Relaxed point defects in CdTe (P63mc)

Each is one defect in a periodic cell, named by the atoms that it adds and removes. Nearby atoms may have rearranged, and its site needn't be the most stable one. Unless it was free, the lattice is the bulk crystal's, which may come from another functional.

One interstitial C atom (CCd24Te24, charge +3, atomic moments summing to 0.5 μB), loosely relaxed in r2SCAN:
49
Lattice="9.2635 0 -7.5962 -4.6318 8.0225 -7.5962 4.6318 8.0225 7.5962" pbc="T T T"
Cd 2.245 9.186 -11.354
Te 4.564 5.309 -8.577
Te 2.171 9.316 -8.561
Te 6.866 9.374 -8.531
Cd 8.91 2.843 -7.694
Cd 6.817 6.693 -7.68
Cd 2.28 6.659 -7.633
Cd 4.483 10.633 -7.649
Cd 9.206 10.641 -7.564
Cd -0.025 10.697 -7.477
C -3.18 8.892 -5.595
Te 9.337 2.321 -4.834
Te 4.812 2.768 -4.846
Te 6.976 6.718 -4.84
Te 2.414 6.782 -4.809
Te -2.606 6.982 -4.821
Te 4.73 10.673 -4.829
Te 9.332 10.767 -4.755
Te 6.826 14.649 -4.815
Te 0.338 10.878 -4.706
Cd 4.69 5.414 -3.82
Cd 7.038 9.398 -3.822
Cd 4.589 13.289 -3.82
Cd 9.083 13.401 -3.777
Cd 0.52 5.178 -3.665
Cd 9.316 5.782 -3.695
Cd 2.526 9.379 -3.696
Cd -1.8 9.645 -3.594
Te 4.547 5.247 -1.009
Te 9.197 5.282 -0.981
Te -0.059 5.448 -0.97
Te 6.895 9.273 -0.977
Te 11.476 9.279 -1.03
Te 4.66 13.289 -0.995
Te 2.265 9.338 -0.914
Te -0.119 13.307 -0.928
Cd 6.853 6.582 -0.061
Cd 4.598 10.634 -0.055
Cd 9.2 10.651 -0.102
Cd 2.3 14.352 -0.082
Te 2.079 1.227 0.005
Cd 11.484 6.645 -0.022
Cd 2.333 6.669 -0.041
Te 2.394 6.701 2.779
Te 6.966 6.664 2.799
Te 4.634 10.72 2.819
Cd 7.084 9.402 2.98
Cd 2.321 9.351 3.756
Cd 4.659 5.486 3.889

One interstitial Cl atom (Cd24ClTe24, charge -1), relaxed in r2SCAN:
49
Lattice="9.2635 0 -7.5962 -4.6318 8.0225 -7.5962 4.6318 8.0225 7.5962" pbc="T T T"
Cd 4.683 5.552 -11.385
Cd 2.5 9.3 -11.39
Cd 6.852 9.324 -11.358
Cl 4.641 8.035 -10.24
Te 4.595 5.158 -8.496
Te 2.123 9.406 -8.495
Te 7.085 9.437 -8.466
Cd 9.189 2.684 -7.704
Cd 2.341 6.688 -7.665
Cd 6.84 6.701 -7.677
Cd 4.588 10.57 -7.676
Te 9.304 2.817 -4.893
Te -2.17 6.679 -4.89
Te 6.882 14.667 -4.904
Te 2.405 6.725 -4.797
Te 6.96 6.752 -4.808
Te 4.647 10.683 -4.807
Te 4.74 2.651 -4.71
Te -0.046 10.699 -4.704
Te 9.329 10.815 -4.689
Cd 0.109 5.382 -3.874
Cd 9.288 5.441 -3.88
Cd 4.629 13.352 -3.877
Cd 2.395 1.36 -3.838
Cd 4.693 5.349 -3.836
Cd 2.322 9.403 -3.835
Cd 7.013 9.422 -3.839
Te 2.244 1.321 -1.009
Te 4.548 5.317 -0.986
Te 9.193 5.257 -1.04
Te -0.063 5.371 -1.035
Te 6.924 9.279 -0.989
Te 11.54 9.293 -1.002
Te 2.318 9.354 -0.981
Te 4.657 13.334 -1.031
Te 0.002 13.359 -1.001
Cd 6.89 6.596 -0.05
Cd 11.509 6.59 -0.115
Cd 2.337 14.674 -0.105
Cd 2.247 6.674 -0.042
Cd 4.638 10.664 -0.046
Cd 4.485 2.673 0.073
Cd 9.228 10.559 0.067
Cd 0.082 10.733 0.092
Te 6.95 6.699 2.795
Te 2.359 6.758 2.801
Te 4.709 10.718 2.799
Cd 4.651 5.362 3.758
Cd 2.372 9.43 3.764

One interstitial Cl atom (Cd24ClTe24, charge +1), relaxed in r2SCAN:
49
Lattice="9.2635 0 -7.5962 -4.6318 8.0225 -7.5962 4.6318 8.0225 7.5962" pbc="T T T"
Cl 5.563 7.056 -12.479
Te 2.218 9.356 -8.552
Te 6.907 9.357 -8.562
Te 4.568 5.315 -8.509
Cd 2.238 6.671 -7.661
Cd 4.548 10.669 -7.654
Cd 6.889 6.684 -7.645
Cd 9.199 10.713 -7.598
Cd 9.188 2.562 -7.473
Te -1.074 7.061 -4.933
Te 6.852 6.732 -4.795
Te 2.073 6.851 -4.804
Te 4.667 10.691 -4.814
Te 9.278 10.714 -4.751
Te 0.137 11.008 -4.778
Te 6.705 14.783 -4.762
Te 9.336 2.695 -4.663
Te 4.643 2.761 -4.746
Cd 4.471 13.34 -3.877
Cd 2.419 1.352 -3.758
Cd 6.976 1.404 -3.783
Cd 4.553 5.417 -3.814
Cd 9.175 5.394 -3.816
Cd 6.967 9.381 -3.801
Cd 2.33 9.524 -3.79
Cd 11.579 9.4 -3.719
Cd -2.076 9.647 -3.744
Cd 8.772 13.231 -3.675
Cd 0.127 4.975 -3.488
Te 4.66 13.235 -1.052
Te 9.194 5.329 -0.972
Te 4.53 5.384 -0.996
Te 2.223 9.346 -0.962
Te 6.886 9.314 -0.971
Te 2.274 1.355 -0.919
Te 11.509 9.346 -0.898
Te -0.028 5.273 -0.758
Te 0.015 13.425 -0.836
Cd 2.468 14.7 -0.153
Cd 4.57 2.723 -0.004
Cd 6.874 6.642 -0.018
Cd 11.503 6.648 0.006
Cd 4.558 10.604 -0.022
Cd 9.164 10.645 0.02
Cd 2.279 6.71 0.072
Te 6.875 6.756 2.822
Te 4.674 10.569 2.826
Te 2.238 6.752 2.899
Cd 4.585 5.566 3.94

One interstitial Cl atom (Cd24ClTe24, atomic moments summing to 0.7 μB), loosely relaxed in r2SCAN:
49
Lattice="9.2635 0 -7.5962 -4.6318 8.0225 -7.5962 4.6318 8.0225 7.5962" pbc="T T T"
Cl 5.254 7.104 -12.559
Cd 2.358 9.349 -11.379
Te 6.891 9.353 -8.572
Te 4.549 5.31 -8.519
Te 2.223 9.309 -8.533
Cd 6.887 6.672 -7.657
Cd 2.217 6.635 -7.56
Cd 4.538 10.649 -7.626
Cd 9.191 10.692 -7.595
Cd 9.199 2.603 -7.518
Cd 6.848 14.662 -7.537
Te -1.08 7.235 -5.085
Te 7.003 6.742 -4.807
Te 4.652 10.677 -4.784
Te 4.698 2.744 -4.739
Te 9.314 2.7 -4.69
Te 2.465 6.719 -4.724
Te 9.277 10.727 -4.746
Te 0.15 10.972 -4.725
Te 6.542 14.727 -4.725
Cd 2.399 1.436 -3.786
Cd 4.762 5.4 -3.782
Cd 9.265 5.378 -3.804
Cd 2.333 9.408 -3.8
Cd 6.977 9.382 -3.791
Cd -2.142 9.552 -3.789
Cd 4.352 13.297 -3.797
Cd 0.212 5.226 -3.657
Cd 11.599 9.425 -3.735
Cd 8.745 13.269 -3.696
Te 2.271 1.372 -0.956
Te 4.568 5.34 -0.957
Te 9.186 5.311 -0.962
Te 2.226 9.328 -0.952
Te 6.885 9.32 -0.954
Te 4.59 13.266 -0.989
Te -0.04 5.291 -0.874
Te 11.516 9.328 -0.906
Te -0.038 13.403 -0.858
Cd 2.342 14.724 -0.059
Cd 4.579 2.679 0.05
Cd 6.877 6.641 0.004
Cd 2.269 6.668 0.033
Cd 4.548 10.621 -0.002
Cd 9.184 10.649 0.026
Te 6.848 6.811 2.838
Te 4.656 10.686 2.842
Te 2.278 6.77 2.87
Cd 4.596 5.548 3.914

One interstitial B atom (BCd24Te24, charge +3), relaxed in r2SCAN:
49
Lattice="9.2635 0 -7.5962 -4.6318 8.0225 -7.5962 4.6318 8.0225 7.5962" pbc="T T T"
B 4.674 8.049 -12.521
Te 4.6 5.315 -8.48
Te 2.278 9.345 -8.482
Te 6.943 9.348 -8.497
Cd 2.292 6.668 -7.62
Cd 6.899 6.674 -7.625
Cd 4.607 10.664 -7.638
Te 9.301 2.224 -4.81
Te 4.555 2.777 -4.788
Te 2.305 6.745 -4.782
Te 6.921 6.694 -4.786
Te -2.681 6.957 -4.823
Te 9.297 10.587 -4.785
Te 4.714 10.693 -4.796
Te 0.186 10.793 -4.787
Te 7.413 14.97 -4.848
Cd 2.327 1.381 -3.789
Cd 4.616 5.42 -3.777
Cd 2.417 9.378 -3.762
Cd 6.976 9.351 -3.765
Cd 6.683 1.494 -3.629
Cd 0.467 5.089 -3.569
Cd 9.271 5.885 -3.584
Cd -1.972 9.568 -3.632
Cd 4.156 13.101 -3.577
Cd 9.319 13.071 -3.628
Te 2.338 1.352 -0.973
Te 4.602 5.344 -0.968
Te 2.304 9.327 -0.954
Te 6.912 9.337 -0.956
Te 11.517 9.363 -0.987
Te -0.019 13.308 -0.974
Te -0.031 5.315 -0.857
Te 9.246 5.344 -0.868
Te 4.592 13.344 -0.854
Cd 11.607 6.696 -0.154
Cd -0.031 2.588 -0.136
Cd 2.243 14.723 -0.148
Cd 4.605 2.705 -0.005
Cd 2.308 6.672 -0.02
Cd 6.888 6.675 -0.029
Cd 4.604 10.633 -0.007
Cd 9.205 10.644 -0.009
Cd 0.016 10.656 -0.008
Te 2.371 6.646 2.816
Te 6.978 6.764 2.81
Te 4.619 10.675 2.828
Cd 4.701 5.408 3.809
Cd 2.354 9.308 3.791

One interstitial B atom (BCd24Te24, charge -1), loosely relaxed in r2SCAN:
49
Lattice="9.2635 0 -7.5962 -4.6318 8.0225 -7.5962 4.6318 8.0225 7.5962" pbc="T T T"
Cd 4.583 5.329 -11.254
Cd 2.35 9.327 -11.308
Te 6.976 9.257 -8.835
Te 2.476 9.246 -8.477
Te 4.524 5.394 -8.427
Cd 6.987 6.715 -7.659
Cd 4.599 2.731 -7.578
Cd 9.121 10.484 -7.582
Cd 6.733 14.567 -7.575
Cd 2.079 6.58 -7.512
Cd 4.853 10.514 -7.549
Cd 0.58 11.053 -7.489
Cd 9.07 2.028 -7.42
B -2.704 9.097 -7.157
Cd -2.058 9.416 -5.026
Te 4.725 2.705 -4.758
Te 6.956 6.746 -4.774
Te 2.273 6.65 -4.66
Te 4.709 10.733 -4.697
Te 9.243 10.712 -4.74
Te 0.323 10.87 -4.696
Te 6.923 14.688 -4.719
Te 9.225 2.697 -4.63
Te -2.318 6.545 -4.508
Cd 4.677 5.381 -3.819
Cd 9.214 5.372 -3.756
Cd 2.467 9.314 -3.694
Cd 6.984 9.365 -3.719
Cd 0.01 5.283 -3.576
Cd 4.656 13.377 -3.608
Te 2.936 1.886 -1.217
Te 4.668 5.574 -0.972
Te 11.342 9.191 -1.03
Te 9.086 5.206 -0.909
Te 2.274 9.264 -0.869
Te 6.873 9.465 -0.884
Te -0.248 13.191 -0.937
Te -0.094 5.013 -0.777
Te 4.269 13.503 -0.811
Cd 2.157 6.529 -0.009
Cd 4.506 10.802 0.002
Cd 6.961 6.813 0.078
Cd 1.586 14.85 0.314
Te 2.289 6.65 2.846
Te 7.003 6.73 2.912
Te 4.592 10.703 2.852
Cd 6.957 9.435 3.637
Cd 2.283 9.334 3.726
Cd 4.652 5.478 3.863

One interstitial B atom (BCd24Te24, charge -3), loosely relaxed in r2SCAN:
49
Lattice="9.2635 0 -7.5962 -4.6318 8.0225 -7.5962 4.6318 8.0225 7.5962" pbc="T T T"
Cd 4.598 5.379 -11.206
Cd 2.396 9.409 -11.209
Te 6.99 9.235 -8.79
Te 4.478 5.398 -8.384
Te 2.62 9.322 -8.375
Cd 6.9 6.735 -7.572
B -2.771 8.96 -7.614
Cd 2.059 6.668 -7.499
Cd 9.113 10.429 -7.486
Cd 4.958 10.58 -7.466
Cd 6.785 14.662 -7.509
Cd -2.212 9.325 -5.464
Te 4.795 2.768 -4.829
Te 0.173 10.804 -4.772
Te 9.204 2.721 -4.666
Te 6.959 6.756 -4.691
Te 9.226 10.711 -4.655
Te -2.351 6.503 -4.567
Te 2.229 6.684 -4.627
Te 4.696 10.782 -4.619
Te 6.918 14.746 -4.644
Cd 2.378 1.527 -3.94
Cd 4.634 5.395 -3.826
Cd 9.221 5.296 -3.687
Cd 11.526 9.328 -3.733
Cd 2.376 9.389 -3.733
Cd 6.951 9.375 -3.652
Cd 4.615 13.468 -3.573
Cd -0.076 5.34 -3.525
Te 3.492 1.177 -1.471
Te 4.597 5.553 -0.97
Te -0.388 13.05 -0.955
Te 2.292 9.331 -0.868
Te 11.418 9.278 -0.928
Te 9.134 5.258 -0.83
Te 6.854 9.399 -0.819
Te 4.32 13.437 -0.773
Te -0.101 5.164 -0.726
Cd 0.124 2.285 -0.093
Cd 5.045 2.956 -0.002
Cd 2.162 6.632 0.039
Cd 9.227 10.732 -0.026
Cd 6.916 6.718 0.125
Cd 4.546 10.795 0.094
Cd 1.55 14.794 0.092
Te 2.264 6.675 2.89
Te 6.927 6.745 2.934
Te 4.581 10.708 2.949
Cd 4.611 5.387 3.856

One interstitial B atom (BCd24Te24, charge -2, atomic moments summing to 0.5 μB), loosely relaxed in r2SCAN:
49
Lattice="9.2635 0 -7.5962 -4.6318 8.0225 -7.5962 4.6318 8.0225 7.5962" pbc="T T T"
Cd 4.588 5.389 -11.227
Cd 2.331 9.362 -11.21
Te 7.001 9.24 -8.775
Te 4.504 5.38 -8.406
Te 2.597 9.327 -8.389
B -2.842 8.892 -7.669
Cd 4.682 2.691 -7.622
Cd 6.886 6.743 -7.56
Cd 2.082 6.654 -7.526
Cd 9.121 10.434 -7.46
Cd 4.945 10.589 -7.482
Cd 6.823 14.675 -7.53
Cd -2.426 9.286 -5.358
Te 4.757 2.75 -4.81
Te 0.023 10.717 -4.825
Te 2.262 6.69 -4.659
Te 6.963 6.759 -4.69
Te 6.906 14.729 -4.658
Te 9.149 2.769 -4.584
Te -2.324 6.516 -4.575
Te 9.25 10.712 -4.629
Te 4.646 10.759 -4.634
Cd 2.363 1.464 -3.963
Cd 4.649 5.395 -3.815
Cd 2.3 9.387 -3.754
Cd -0.076 13.341 -3.764
Cd 6.935 9.395 -3.667
Cd 11.57 9.353 -3.699
Cd -0.002 5.343 -3.572
Cd 9.245 5.386 -3.649
Cd 4.598 13.439 -3.598
Te 3.46 1.158 -1.443
Te 4.604 5.562 -0.969
Te -0.35 13.052 -0.96
Te 11.579 9.313 -0.886
Te 2.289 9.352 -0.891
Te -0.087 5.207 -0.766
Te 9.151 5.286 -0.814
Te 6.916 9.415 -0.831
Te 4.339 13.418 -0.792
Cd 5.037 2.971 -0.026
Cd 2.176 6.667 0.029
Cd 0.196 2.457 0.074
Cd 6.92 6.745 0.121
Cd 4.575 10.772 0.063
Cd 1.632 14.701 0.118
Te 2.271 6.708 2.882
Te 6.885 6.695 2.939
Te 4.602 10.723 2.925

One interstitial B atom (BCd24Te24, atomic moments summing to 0.6 μB), loosely relaxed in r2SCAN:
49
Lattice="9.2635 0 -7.5962 -4.6318 8.0225 -7.5962 4.6318 8.0225 7.5962" pbc="T T T"
Cd 2.319 9.295 -11.322
Te 6.867 9.37 -8.822
Te 2.303 9.306 -8.487
Te 4.585 5.363 -8.413
Cd 4.661 2.684 -7.574
Cd 6.849 6.9 -7.561
Cd 9.044 10.56 -7.557
Cd 2.216 6.621 -7.511
Cd 4.709 10.58 -7.548
Cd 0.283 10.941 -7.459
Cd 6.91 14.637 -7.546
Cd 8.995 2.85 -7.434
B -2.365 8.803 -7.432
Cd -2.306 9.146 -5.077
Te 4.699 2.684 -4.735
Te 9.238 2.672 -4.652
Te 2.304 6.654 -4.671
Te 6.968 6.686 -4.715
Te 9.22 10.645 -4.705
Te 0.043 10.696 -4.682
Te 4.623 10.656 -4.694
Te 6.939 14.669 -4.7
Te -2.338 6.382 -4.51
Cd 4.664 5.362 -3.771
Cd 11.557 9.349 -3.776
Cd 9.273 5.367 -3.704
Cd 2.336 9.315 -3.699
Cd 6.934 9.329 -3.707
Cd 4.657 13.321 -3.725
Cd -0.039 13.362 -3.683
Cd 0.067 5.271 -3.646
Cd 9.168 13.269 -3.632
Te 2.327 2.255 -1.325
Te 9.223 5.288 -0.873
Te 4.678 5.511 -0.923
Te 2.221 9.344 -0.871
Te 11.569 9.299 -0.928
Te 6.936 9.406 -0.869
Te -0.059 13.273 -0.865
Te 4.549 13.346 -0.898
Te -0.11 5.465 -0.832
Cd 4.546 10.669 0.012
Cd 2.28 6.67 0.065
Cd 7.003 6.751 0.074
Cd 2.215 14.547 0.202
Te 4.599 10.677 2.849
Te 6.946 6.604 2.921
Te 2.317 6.669 2.903
Cd 6.968 9.318 3.521

One interstitial B atom (BCd24Te24, charge +2, atomic moments summing to 0.5 μB), loosely relaxed in r2SCAN:
49
Lattice="9.2635 0 -7.5962 -4.6318 8.0225 -7.5962 4.6318 8.0225 7.5962" pbc="T T T"
B 4.665 8.041 -12.751
Te 4.595 5.324 -8.501
Te 6.933 9.339 -8.522
Te 2.287 9.36 -8.511
Cd 2.283 6.68 -7.62
Cd 6.901 6.666 -7.6
Cd 4.615 10.681 -7.626
Te 9.306 2.312 -4.854
Te 4.586 2.769 -4.822
Te 6.971 6.646 -4.77
Te 2.26 6.75 -4.783
Te -2.614 6.913 -4.833
Te 9.302 10.621 -4.817
Te 4.735 10.707 -4.789
Te 0.15 10.784 -4.815
Te 7.349 14.942 -4.842
Cd 2.323 1.412 -3.83
Cd 4.597 5.424 -3.822
Cd 7.014 9.321 -3.795
Cd 2.411 9.404 -3.796
Cd 6.759 1.505 -3.678
Cd 0.142 5.271 -3.705
Cd 9.287 5.411 -3.733
Cd -2.028 9.528 -3.68
Cd 9.309 13.132 -3.667
Cd 4.393 13.241 -3.681
Te 2.309 1.346 -1.008
Te 4.598 5.346 -0.997
Te 2.297 9.332 -0.978
Te 6.913 9.343 -0.977
Te 11.531 9.339 -1.025
Te -0.013 13.339 -1.02
Te -0.054 5.333 -0.925
Te 9.256 5.325 -0.931
Te 4.601 13.36 -0.912
Cd -0.044 2.612 -0.135
Cd 6.908 6.666 -0.075
Cd 11.599 6.682 -0.113
Cd 9.229 10.641 -0.051
Cd 0.001 10.683 -0.053
Cd 2.249 14.724 -0.114
Cd 4.586 2.692 -0.045
Cd 2.293 6.662 -0.047
Cd 4.599 10.654 -0.033
Te 2.333 6.602 2.792
Te 7.018 6.774 2.773
Te 4.598 10.716 2.807
Cd 2.34 9.28 3.743
Cd 4.72 5.421 3.752

One interstitial B atom (BCd48Te48, charge +1), loosely relaxed in r2SCAN:
97
Lattice="0 0 15.1924 13.8953 8.0225 0 0 16.0449 0" pbc="T T T"
B 13.884 24.031 2.018
Te 2.32 6.632 2.832
Te 6.999 6.713 2.835
Te 13.891 10.542 2.81
Te 4.576 10.718 2.827
Te 9.195 10.724 2.813
Te 11.578 14.638 2.83
Te 6.904 14.728 2.827
Te 2.175 14.773 2.806
Te 13.892 18.635 2.813
Te 4.685 18.744 2.811
Te 9.312 18.732 2.83
Te 11.729 22.812 2.804
Cd 0.006 5.32 3.821
Cd 4.68 5.367 3.787
Cd 2.311 9.301 3.802
Cd 6.888 9.387 3.796
Cd 4.622 13.372 3.826
Cd 9.213 13.389 3.798
Cd 11.578 17.307 3.793
Cd 6.986 17.403 3.791
Cd 9.265 21.38 3.833
Cd 2.432 1.404 3.866
Cd 11.446 9.439 3.87
Cd 13.894 21.225 3.873
Te 0.001 5.343 6.644
Te 4.643 5.35 6.627
Te 2.315 9.349 6.635
Te 6.94 9.362 6.631
Te 4.63 13.371 6.646
Te 9.257 13.372 6.632
Te 6.955 17.388 6.629
Te 11.58 17.37 6.629
Te 9.273 21.395 6.649
Te 11.575 9.361 6.673
Te 0.001 13.362 6.676
Te 2.328 17.386 6.672
Cd 0.004 2.683 7.605
Cd 4.655 2.688 7.603
Cd 2.332 6.677 7.592
Cd 6.945 6.694 7.593
Cd 4.625 10.685 7.596
Cd 9.248 10.704 7.598
Cd 2.328 14.703 7.604
Cd 6.953 14.722 7.593
Cd 11.57 14.705 7.597
Cd 9.273 18.706 7.594
Cd 13.894 18.695 7.599
Cd 11.576 22.726 7.614
Te 0.001 2.668 10.441
Te 2.318 6.674 10.43
Te 6.956 6.684 10.431
Te 11.58 6.684 10.447
Te 4.626 10.696 10.433
Te 9.254 10.697 10.437
Te 2.312 14.708 10.44
Te 6.941 14.71 10.432
Te 11.579 14.695 10.435
Te 4.64 18.722 10.438
Te 9.267 18.722 10.431
Te 13.891 18.706 10.438
Cd 2.324 1.34 11.381
Cd 0.002 5.34 11.387
Cd 4.638 5.353 11.38
Cd 2.317 9.347 11.378
Cd 6.937 9.355 11.376
Cd 11.568 9.365 11.38
Cd 4.627 13.371 11.385
Cd 9.256 13.373 11.38
Cd 6.956 17.381 11.379
Cd 11.57 17.369 11.377
Cd 9.264 21.392 11.393
Cd 13.894 21.378 11.376
Te 0.005 5.347 14.233
Te 9.256 5.345 14.237
Te 4.643 5.356 14.226
Te 2.321 9.344 14.222
Te 6.938 9.363 14.222
Te 11.569 9.37 14.226
Te 0 13.35 14.224
Te 4.635 13.368 14.232
Te 9.257 13.379 14.224
Te 2.332 17.388 14.226
Te 6.961 17.384 14.224
Te 11.578 17.368 14.224
Cd 0.006 2.667 15.131
Cd 11.581 6.687 15.112
Cd 2.313 14.708 15.12
Cd 2.328 6.673 15.179
Cd 6.951 6.701 15.179
Cd 0.004 10.673 15.156
Cd 4.622 10.691 15.172
Cd 9.249 10.707 15.157
Cd 6.946 14.718 15.174
Cd 11.577 14.698 15.175
Cd 4.651 18.727 15.156
Cd 9.277 18.712 15.176
